Relaxed surfaces of ReGaSi (P4/nmm)

Miller indices refer to the conventional cell with roughly a = 3.2 Å, c = 8.1 Å. A slab's termination, or an adsorbate's site, needn't be the most stable one. Unless it was free, the lattice is the bulk crystal's, which may come from another functional.

A (001) slab with C added as an adsorbate (CGa8Re8Si8), relaxed in RPBE with the first 12 atoms held:
25
Lattice="6.4508 0 0 0 6.4508 0 0 0 21.2652" pbc="T T F"
Ga 2.419 2.419 5.992
Ga 5.644 2.419 5.992
Ga 2.419 5.644 5.992
Ga 5.644 5.644 5.992
Re 0.806 0.806 7.561
Re 4.032 0.806 7.561
Re 0.806 4.032 7.561
Re 4.032 4.032 7.561
Si 2.419 2.419 8.705
Si 5.644 2.419 8.705
Si 2.419 5.644 8.705
Si 5.644 5.644 8.705
Si 0.791 0.761 10.083
Si 4.004 0.809 10.065
Si 4.06 4.029 10.065
Si 0.821 4.077 10.083
Re 2.369 2.442 11.229
Re 5.695 2.396 11.229
Re 5.64 5.634 11.226
Re 2.423 5.655 11.226
Ga 4.073 0.806 12.746
C 0.806 2.419 12.708
Ga 3.99 4.033 12.746
Ga 1.228 0.539 13.161
Ga 0.385 4.299 13.161
